Relaxed structures from a DFT study of a Si dangling bond (backed by three O) near the interface of SiO2 on Si0.75Ge0.25(001) strained to Si

They can include metastable forms and reference structures, such as a clean host or a free molecule. Learned potentials proposed many of the starting structures, and made any amorphous part.

A reaction's end (ClGe20H7O70Si113), relaxed in HSE06:
211
Lattice="10.8886 0 0 0 10.8886 0 0.5327 0.1803 30.2467" pbc="T T T"
O 2.81 8.181 0.182
O 8.312 2.694 0.298
Si 4.39 4.108 0.644
Si 1.655 7.082 0.616
Si 1.264 1.252 0.727
Si 3.934 9.299 0.654
Si 7.237 1.55 0.803
Si 7.443 7.359 0.804
Si 9.123 9.091 0.792
Si 9.417 3.768 0.887
Si 2.814 5.408 1.868
Si 2.811 0.017 1.986
Si 8.3 5.509 2.013
Si 0.086 8.182 1.981
Si 5.571 8.189 1.972
Si 5.657 2.754 2.066
Si 8.278 10.838 2.134
Si 0.042 2.591 2.196
Si 4.195 1.388 3.337
Si 1.498 4.058 3.329
Si 4.194 6.765 3.282
Si 6.974 4.133 3.418
Si 9.691 6.795 3.396
Si 1.459 9.533 3.357
Si 6.839 9.537 3.433
Si 9.608 1.267 3.541
Si 2.867 2.75 4.721
Si 2.861 8.161 4.667
Si 8.289 8.177 4.724
Si 8.299 2.746 4.79
Ge 0.135 5.397 4.77
Ge 5.52 5.436 4.763
Ge 5.492 10.902 4.802
Ge 0.118 10.805 4.854
Ge 1.528 6.823 6.14
Ge 1.511 1.386 6.159
Ge 6.92 1.4 6.184
Si 9.652 4.049 6.185
Si 4.177 4.067 6.168
Ge 6.936 6.83 6.156
Si 4.141 9.49 6.151
Si 9.599 9.467 6.201
Si 2.861 5.437 7.548
Si 8.298 5.421 7.525
Si 10.995 8.145 7.535
Si 5.534 8.187 7.532
Si 2.837 10.865 7.538
Si 11.004 2.717 7.561
Si 5.539 2.751 7.554
Si 8.284 10.878 7.55
Si 4.177 1.376 8.87
Si 9.628 1.364 8.916
Si 1.504 4.061 8.893
Si 6.942 4.077 8.899
Si 4.196 6.825 8.91
Si 9.643 6.785 8.88
Si 1.468 9.507 8.886
Si 6.908 9.528 8.894
Si 8.289 8.158 10.213
Si 2.875 2.734 10.265
Si 8.291 2.741 10.287
Ge 5.567 5.435 10.287
Ge 10.997 5.4 10.267
Si 2.842 8.196 10.269
Ge 5.52 10.908 10.265
Ge 10.987 10.854 10.291
Si 9.587 9.468 11.639
Ge 1.527 1.367 11.672
Ge 6.885 1.414 11.701
Si 4.212 4.062 11.685
Si 9.646 4.061 11.693
Ge 1.508 6.789 11.669
Ge 6.97 6.83 11.69
Si 4.155 9.567 11.671
Si 11.029 2.719 13.031
Si 10.93 8.105 12.998
Si 5.547 8.241 12.98
Si 8.22 10.819 12.979
Si 2.909 5.428 13.056
Si 8.33 5.429 13.083
Si 2.854 10.901 13.124
Si 5.528 2.781 13.154
Si 9.603 1.291 14.234
Si 4.263 6.89 14.349
Si 1.415 9.433 14.303
Si 1.544 4.055 14.385
Si 6.866 9.53 14.414
Si 4.176 1.416 14.549
Si 6.97 4.136 14.485
Si 9.638 6.801 14.481
Si 10.892 10.758 15.566
Si 8.367 2.651 15.677
Si 2.805 8.159 15.68
Ge 11.085 5.411 15.789
Ge 5.772 5.755 15.815
Si 8.258 8.219 15.778
Si 3.009 2.973 15.917
Ge 5.57 10.916 15.898
O 1.063 0.876 16.303
Si 10.073 3.615 16.95
Si 4.202 4.606 17.035
Si 7.295 1.169 17.136
Si 1.814 6.572 17.091
Si 3.954 9.6 17.089
Si 9.406 9.76 17.057
Si 0.806 2.009 17.43
O 2.31 2.629 17.415
Ge 6.941 7.184 17.484
O 3.026 5.604 17.614
O 8.368 10.912 17.617
H 3.02 10.521 17.789
O 5.034 3.977 18.279
H 9.64 3.995 18.305
O 6.815 2.029 18.437
O 1.107 7.221 18.401
O 9.995 8.965 18.361
Si 5.354 8.572 18.606
O 11.204 1.24 18.765
Si 6.325 3.435 19.07
O 7.557 4.496 19.106
Si 10.641 7.691 19.131
O 9.603 6.436 19.171
Si 8.025 6.04 19.364
O 5.953 9.885 19.408
O 4.818 7.55 19.779
Si 10.933 1.305 20.353
O 5.823 3.203 20.567
O 11.063 8.192 20.607
O 9.348 1.278 20.735
O 0.705 2.681 20.845
O 4.665 0.868 20.898
Si 5.649 10.481 20.889
O 7.774 6.326 20.953
O 0.682 10.837 20.99
O 3.259 3.012 21.288
Si 4.73 2.397 21.434
Si 4.627 7.729 21.385
O 7.033 11.003 21.508
Si 10.892 9.477 21.567
O 1.607 5.049 21.66
O 3.112 7.306 21.742
O 4.964 9.277 21.733
O 9.302 9.745 21.729
Si 8.588 0.305 21.796
Si 1.779 3.43 21.793
O 5.617 6.794 22.246
Si 7.091 6.163 22.418
Si 2.385 6.13 22.583
O 5.297 2.548 22.939
O 7.018 4.614 22.895
O 0.641 9.176 23.002
O 8.753 0.913 23.275
O 1.484 3.039 23.328
O 3.523 5.29 23.357
Cl 3.031 0.316 23.506
H 1.794 2.166 23.6
O 7.876 6.991 23.573
O 1.426 6.79 23.696
Si 6.244 3.519 23.815
Si 0.707 8.132 24.217
O 7.257 2.573 24.646
Si 8.111 1.205 24.718
O 10.129 7.734 24.703
H 3.071 0.191 24.828
O 5.347 4.318 24.897
Si 3.955 5.126 24.891
Si 8.642 7.228 24.979
O 7.197 10.824 25.181
O 1.484 8.816 25.449
O 4.151 6.591 25.536
O 2.791 4.316 25.646
O 9.357 1.435 25.724
O 8.703 5.813 25.782
O 7.955 8.38 25.897
O 5.446 8.854 26.017
Si 6.896 9.574 26.175
O 0.79 2.674 26.39
O 2.962 10.78 26.358
Si 4.574 7.649 26.67
Si 2.051 3.575 26.846
Si 2.155 9.417 26.776
H 2.974 0.686 26.907
Si 10.183 2.219 26.857
O 9.381 3.588 27.216
Si 8.983 5.165 27.237
O 3.237 8.325 27.303
O 3.142 2.569 27.532
O 5.312 4.138 27.671
O 6.949 10.198 27.679
O 5.425 6.818 27.784
O 1.631 4.696 27.917
O 10.21 5.997 27.923
O 1.048 9.838 27.867
O 5.365 1.438 28.024
O 10.376 1.145 28.068
O 7.626 5.328 28.096
Si 4.573 2.822 28.264
Si 6.042 5.431 28.351
Si 6.162 0.222 28.755
Si 0.578 5.505 28.825
Si 10.988 10.735 28.83
O 1.385 6.714 29.531
O 9.86 9.757 29.46
H 7.706 7.303 29.615
O 5.111 10.178 29.562
O 7.215 0.927 29.744
O 4.364 3.148 29.835
O 10.873 4.483 29.909
H 2.341 2.363 29.984
O 5.771 5.349 29.953
O 0.935 0.332 30.117

A reaction's end (ClGe20H5O69Si113), relaxed in HSE06:
208
Lattice="10.8886 0 0 0 10.8886 0 0.5327 0.1803 30.2467" pbc="T T T"
O 2.83 8.201 0.173
O 8.336 2.723 0.27
Si 1.671 7.11 0.615
Si 3.951 9.323 0.646
Si 1.308 1.285 0.722
Si 4.424 4.14 0.653
Si 7.258 1.578 0.77
Si 7.48 7.391 0.782
Si 9.175 9.12 0.757
Si 9.456 3.787 0.852
Si 2.83 5.429 1.863
Si 2.837 0.037 1.988
Si 8.34 5.533 1.986
Si 0.114 8.212 1.985
Si 5.599 8.209 1.953
Si 5.696 2.782 2.063
Si 8.303 10.861 2.098
Si 0.06 2.607 2.183
Si 4.227 1.412 3.33
Si 1.516 4.073 3.321
Si 4.22 6.787 3.271
Si 7.015 4.158 3.408
Si 9.716 6.815 3.388
Si 1.486 9.557 3.361
Si 6.869 9.558 3.411
Si 9.623 1.285 3.525
Si 2.889 2.767 4.715
Si 2.887 8.178 4.664
Si 8.311 8.195 4.714
Ge 5.522 0.03 4.79
Si 8.325 2.763 4.785
Ge 0.156 5.413 4.764
Ge 5.546 5.453 4.751
Ge 0.133 10.827 4.848
Ge 1.551 6.837 6.135
Ge 6.957 6.847 6.15
Si 4.168 9.508 6.145
Ge 1.531 1.403 6.154
Ge 6.943 1.416 6.179
Si 4.202 4.083 6.161
Si 9.675 4.064 6.183
Si 9.62 9.482 6.197
Si 2.881 5.45 7.545
Si 8.316 5.433 7.522
Si 5.554 8.201 7.53
Si 11.014 8.157 7.532
Si 2.856 10.877 7.533
Si 8.303 10.89 7.549
Si 0.136 2.731 7.561
Si 5.558 2.762 7.551
Si 4.194 1.386 8.87
Si 9.646 1.375 8.916
Si 1.524 4.073 8.894
Si 6.96 4.087 8.898
Si 4.214 6.837 8.91
Si 9.661 6.795 8.88
Si 1.488 9.517 8.885
Si 6.926 9.54 8.895
Si 8.304 8.165 10.215
Si 2.892 2.742 10.267
Si 8.307 2.749 10.29
Ge 5.582 5.442 10.287
Ge 11.012 5.408 10.27
Si 2.857 8.204 10.273
Ge 5.533 10.914 10.268
Ge 11.003 10.862 10.291
Si 9.603 9.473 11.64
Ge 1.542 1.373 11.674
Ge 6.898 1.419 11.704
Si 4.226 4.071 11.688
Si 9.661 4.066 11.7
Ge 1.52 6.796 11.676
Ge 6.984 6.836 11.694
Si 4.169 9.571 11.679
Si 11.044 2.72 13.038
Si 10.939 8.109 13.007
Si 5.558 8.238 12.991
Si 8.232 10.819 12.981
Si 2.92 5.431 13.064
Si 8.34 5.433 13.09
Si 2.864 10.905 13.131
Si 5.538 2.786 13.157
Si 9.616 1.288 14.238
Si 1.425 9.435 14.313
Si 1.558 4.055 14.397
Si 4.271 6.888 14.366
Si 6.882 9.525 14.42
Si 6.979 4.137 14.493
Si 9.645 6.803 14.492
Si 4.184 1.423 14.554
Si 10.895 10.752 15.58
Si 8.38 2.65 15.678
Si 2.809 8.158 15.694
Ge 11.093 5.411 15.798
Ge 5.773 5.741 15.836
Si 8.261 8.211 15.8
Si 3.016 2.971 15.94
Ge 5.584 10.92 15.89
O 1.059 0.881 16.314
Si 10.074 3.619 16.961
Si 7.304 1.168 17.133
Si 4.204 4.601 17.072
Si 1.813 6.574 17.111
Si 3.964 9.617 17.081
Si 9.41 9.752 17.078
Si 0.803 2.007 17.447
O 2.308 2.624 17.434
Ge 6.934 7.174 17.507
O 3.024 5.605 17.633
O 8.37 10.909 17.627
H 3.033 10.542 17.781
O 5.023 3.987 18.336
H 9.619 4.004 18.308
O 6.811 2.03 18.425
O 1.093 7.213 18.422
O 9.989 8.961 18.394
Si 5.331 8.569 18.608
O 11.201 1.23 18.777
Si 6.315 3.411 19.103
O 7.538 4.482 19.173
O 9.587 6.429 19.202
Si 10.63 7.681 19.16
Si 8.011 6.031 19.399
O 5.931 9.849 19.46
O 4.723 7.547 19.745
Si 10.917 1.246 20.363
O 5.822 3.096 20.591
O 11.049 8.164 20.644
O 9.33 1.177 20.726
O 0.654 2.616 20.907
O 4.651 0.776 21.026
O 7.76 6.335 20.988
Si 5.643 10.398 20.96
O 0.706 10.793 20.983
O 3.244 2.945 21.25
Si 4.55 7.667 21.354
Si 4.706 2.332 21.464
O 1.602 4.964 21.62
Si 10.944 9.45 21.616
O 7.046 10.876 21.574
O 3.03 7.27 21.722
Si 8.597 0.252 21.847
Si 1.774 3.347 21.798
O 4.939 9.185 21.779
O 9.366 9.72 21.874
O 5.505 6.651 22.153
Si 6.999 6.108 22.407
Si 2.327 6.071 22.545
O 6.977 4.548 22.857
O 5.207 2.527 22.991
O 0.792 9.155 23.016
O 8.734 0.969 23.278
O 1.501 2.841 23.302
O 3.466 5.256 23.352
O 1.322 6.677 23.644
O 7.626 6.957 23.634
Si 6.197 3.501 23.824
H 1.956 3.236 24.048
Si 0.621 8.031 24.158
O 9.965 7.72 24.382
Si 8.096 1.224 24.729
O 7.202 2.569 24.67
O 5.331 4.36 24.888
Si 3.919 5.126 24.884
Si 8.554 7.225 24.93
O 7.204 10.819 25.164
O 2.749 4.225 25.558
O 4.056 6.583 25.552
O 1.24 8.519 25.556
Cl 2.922 10.936 25.592
O 9.327 1.479 25.743
O 8.733 5.84 25.762
O 7.986 8.396 25.905
O 5.475 8.817 25.954
Si 6.899 9.574 26.161
O 0.748 2.744 26.415
Si 4.545 7.677 26.638
Si 2.074 9.397 26.608
Si 10.15 2.269 26.877
Si 2.03 3.611 26.866
O 9.338 3.634 27.234
Si 8.962 5.215 27.238
O 3.239 8.447 27.223
O 3.104 2.682 27.624
O 5.297 4.176 27.67
O 1.101 9.99 27.744
O 6.915 10.21 27.658
O 1.62 4.841 27.818
O 5.359 6.854 27.779
O 5.357 1.475 28.002
O 10.168 6.05 27.955
O 10.347 1.202 28.089
O 7.588 5.411 28.057
Si 4.567 2.855 28.276
Si 6.01 5.477 28.342
Si 6.151 0.261 28.733
Si 0.574 5.563 28.805
Si 11.043 10.797 28.785
O 9.962 9.768 29.426
O 1.377 6.761 29.535
H 7.735 7.33 29.596
O 5.117 10.218 29.562
O 7.224 0.963 29.709
O 4.434 3.156 29.861
O 10.927 4.482 29.869
O 5.77 5.398 29.949
H 2.403 2.436 30.033
O 1.012 0.383 30.06
